Relaxed surfaces of CaTe (P63/mmc)

Miller indices refer to the conventional cell with roughly a = 4.4 Å, c = 7.6 Å. A slab's termination, or an adsorbate's site, needn't be the most stable one. Unless it was free, the lattice is the bulk crystal's, which may come from another functional.

A (10-10) slab (8 Ca and 8 Te atoms), relaxed in r2SCAN+rVV10:
16
Lattice="4.4304 0 0 0 7.601 0 0 0 29.0885" pbc="T T F"
Te 0 5.701 7.609
Ca 2.215 3.946 8.857
Ca 2.215 7.455 8.857
Te 0 1.9 9.949
Te 2.215 5.701 11.466
Ca 0 0.011 12.625
Ca 0 3.789 12.625
Te 2.215 1.9 13.882
Te 0 5.701 15.207
Ca 2.215 3.812 16.464
Ca 2.215 7.59 16.464
Te 0 1.9 17.623
Te 2.215 5.701 19.14
Ca 0 0.146 20.231
Ca 0 3.655 20.231
Te 2.215 1.9 21.479

A (11-24) slab (16 Ca and 16 Te atoms), relaxed in r2SCAN+rVV10:
32
Lattice="7.6738 0 0 0 11.6744 0 0 0 25.1161" pbc="T T F"
Te 1.081 5.502 7.422
Te 6.593 11.339 7.422
Ca 7.558 2.58 7.674
Ca 0.116 8.417 7.674
Ca 4.059 0.635 8.995
Te 5.036 3.684 8.952
Ca 3.615 6.472 8.995
Te 2.638 9.521 8.952
Te 1.353 2.042 10.341
Ca 7.617 4.992 10.35
Te 6.321 7.879 10.341
Ca 0.057 10.829 10.35
Te 5.151 0.317 11.876
Ca 3.841 3.235 11.853
Te 2.523 6.154 11.876
Ca 3.833 9.072 11.853
Te 6.36 4.537 13.24
Te 1.314 10.374 13.24
Ca 7.669 1.619 13.263
Ca 0.004 7.456 13.263
Te 2.484 2.812 14.775
Ca 3.78 5.699 14.766
Te 5.19 8.649 14.775
Ca 3.894 11.536 14.766
Ca 7.452 4.219 16.121
Ca 0.222 10.056 16.121
Te 6.475 1.17 16.164
Te 1.199 7.007 16.164
Ca 3.953 2.274 17.442
Ca 3.721 8.111 17.442
Te 4.918 5.189 17.694
Te 2.756 11.026 17.694

A (10-12) slab (12 Ca and 12 Te atoms), relaxed in r2SCAN+rVV10:
24
Lattice="4.4304 0 0 0 10.801 0 0 0 29.4207" pbc="T T F"
Te 2.215 0.36 7.529
Ca 0 2.492 7.996
Ca 2.215 8.114 8.165
Te 2.215 4.967 8.262
Te 0 8.5 10.244
Ca 2.215 0.028 10.636
Ca 0 5.32 10.568
Te 0 2.223 11.146
Te 2.215 5.771 12.877
Ca 2.215 2.633 13.392
Ca 0 7.985 13.391
Te 2.215 10.257 13.784
Te 0 3.064 15.637
Ca 2.215 5.337 16.03
Ca 0 10.688 16.029
Te 0 7.551 16.544
Te 2.215 0.298 18.274
Ca 0 2.492 18.784
Ca 2.215 8.002 18.853
Te 2.215 4.821 19.177
Te 0 8.355 21.159
Ca 0 5.208 21.256
Ca 2.215 0.028 21.425
Te 0 2.161 21.892

A (10-11) slab (20 Ca and 20 Te atoms), relaxed in r2SCAN+rVV10:
40
Lattice="8.798 0 0 -2.2311 8.5754 0 0 0 32.1461" pbc="T T F"
Ca 6.346 8.496 8.038
Te 4.817 3.544 8.891
Te 3.657 7.817 8.949
Ca 2.154 5.06 9.322
Ca 3.277 0.936 9.447
Te 0.51 2.435 9.418
Te -0.516 6.727 9.404
Ca 6.502 1.798 10.89
Ca 5.435 5.882 10.869
Te 2.664 5.269 12.398
Te 3.809 0.996 12.466
Ca 1.027 2.538 12.649
Ca -0.086 6.864 12.624
Te 7.101 4.142 12.938
Te 5.947 8.407 12.873
Ca 4.333 3.436 14.392
Ca 3.232 7.688 14.369
Te 1.566 2.7 15.789
Te 0.451 6.982 15.775
Ca 6.502 8.558 16.04
Ca 7.621 4.272 16.106
Te 5.99 1.555 16.357
Te 4.874 5.848 16.371
Ca 3.223 0.819 17.755
Ca 2.093 5.142 17.777
Te 0.455 0.112 19.209
Te -0.622 4.423 19.273
Ca 6.529 1.717 19.498
Ca 5.411 5.966 19.523
Te 3.747 3.259 19.68
Te 2.661 7.562 19.748
Ca 1.054 2.457 21.256
Ca -0.11 6.948 21.277
Te 7.046 1.82 22.728
Ca 4.279 3.319 22.699
Te 5.842 6.104 22.742
Ca 3.171 7.771 22.824
Te 1.668 5.014 23.197
Te 2.739 0.711 23.255
Ca -1.021 4.334 24.108

A (20-23) slab (28 Ca and 28 Te atoms), relaxed in r2SCAN+rVV10:
56
Lattice="8.8609 0 0 2.2152 19.0683 0 0 0 25.7263" pbc="T T F"
Ca 2.213 18.719 7.992
Te 6.647 11.218 8.139
Te 2.216 11.327 8.152
Ca 4.502 13.448 8.337
Ca 8.791 13.448 8.342
Te 6.646 15.75 8.297
Te 2.214 15.807 8.344
Ca 6.646 8.415 9.292
Ca 2.218 8.474 9.256
Te 2.216 0.859 9.587
Te 6.647 0.861 9.592
Te 2.216 5.381 9.812
Te 6.644 5.351 9.83
Ca 4.426 3.037 9.928
Ca 8.866 3.075 10.006
Ca 4.54 16.67 10.389
Ca 8.751 16.668 10.392
Te 4.425 9.118 11.273
Te 8.869 9.125 11.275
Ca 2.219 11.494 11.261
Ca 6.643 11.473 11.256
Te 4.429 13.704 11.51
Te 8.863 13.701 11.517
Ca 4.425 6.024 12.094
Ca 8.866 6.056 12.093
Te 2.218 17.499 12.648
Te 6.644 17.501 12.635
Ca 2.215 0.714 12.863
Ca 6.646 0.714 12.863
Te 4.428 2.997 13.078
Te 8.862 2.995 13.091
Ca 6.641 14.44 13.634
Ca 2.221 14.472 13.632
Te 2.217 6.792 14.216
Te 6.644 6.795 14.209
Ca 4.427 9.002 14.465
Ca 8.863 9.023 14.47
Te 2.221 11.378 14.453
Te 6.638 11.371 14.451
Ca 2.105 3.826 15.337
Ca 6.755 3.828 15.334
Ca 6.64 17.421 15.72
Ca 2.219 17.459 15.798
Te 4.429 15.115 15.914
Te 8.863 15.145 15.896
Te 2.215 0.569 16.139
Te 6.644 0.567 16.134
Ca 8.861 12.081 16.434
Ca 4.428 12.022 16.47
Te 4.431 4.689 17.382
Te 8.86 4.746 17.429
Ca 2.144 7.048 17.389
Ca 6.715 7.048 17.384
Te 4.43 9.169 17.575
Te 8.86 9.278 17.587
Ca 4.433 1.776 17.735

A (20-21) slab (28 Ca and 28 Te atoms), relaxed in r2SCAN+rVV10:
56
Lattice="8.8609 0 0 2.2152 15.6788 0 0 0 28.0408" pbc="T T F"
Te 2.215 5.764 7.723
Te 6.645 5.771 7.726
Ca 2.207 15.572 8.056
Ca 4.433 3.687 8.468
Ca 8.858 3.763 8.589
Te 2.22 1.535 9.11
Te 6.64 1.541 9.13
Ca 4.425 7.133 9.371
Ca 8.866 7.169 9.366
Te 6.648 13.107 9.538
Te 2.214 13.077 9.604
Ca 4.508 11.115 10.46
Ca 8.783 11.119 10.474
Te 2.219 8.935 10.919
Te 6.643 8.866 10.961
Ca 4.53 14.716 11.179
Ca 8.762 14.718 11.187
Te 4.43 4.817 11.455
Te 8.861 4.874 11.501
Ca 2.193 2.692 12.139
Ca 6.667 2.701 12.172
Te 8.862 0.546 12.898
Te 4.429 0.594 12.944
Ca 2.232 6.413 13.047
Ca 6.629 6.396 13.081
Te 4.435 12.263 13.339
Te 8.856 12.27 13.349
Ca 2.211 10.122 13.999
Ca 6.649 10.11 14.041
Te 4.425 7.969 14.701
Te 8.866 7.962 14.692
Ca 2.232 13.836 14.96
Ca 6.629 13.819 14.993
Te 2.217 3.959 15.097
Te 6.645 4.007 15.143
Ca 4.453 1.861 15.901
Ca 8.839 1.852 15.869
Te 8.861 15.358 16.54
Te 4.431 15.415 16.586
Ca 4.331 5.516 16.862
Ca 8.96 5.514 16.853
Te 6.642 11.297 17.122
Te 2.218 11.366 17.08
Ca 4.352 9.116 17.581
Ca 8.938 9.113 17.566
Te 6.647 7.155 18.436
Te 2.213 7.125 18.503
Ca 4.435 13.099 18.67
Ca 8.855 13.063 18.674
Te 4.425 3.019 18.93
Te 8.867 3.012 18.911
Ca 6.648 0.79 19.452
Ca 2.213 0.866 19.573
Ca 6.653 4.66 19.984
Te 2.215 14.461 20.315
Te 6.646 14.468 20.318
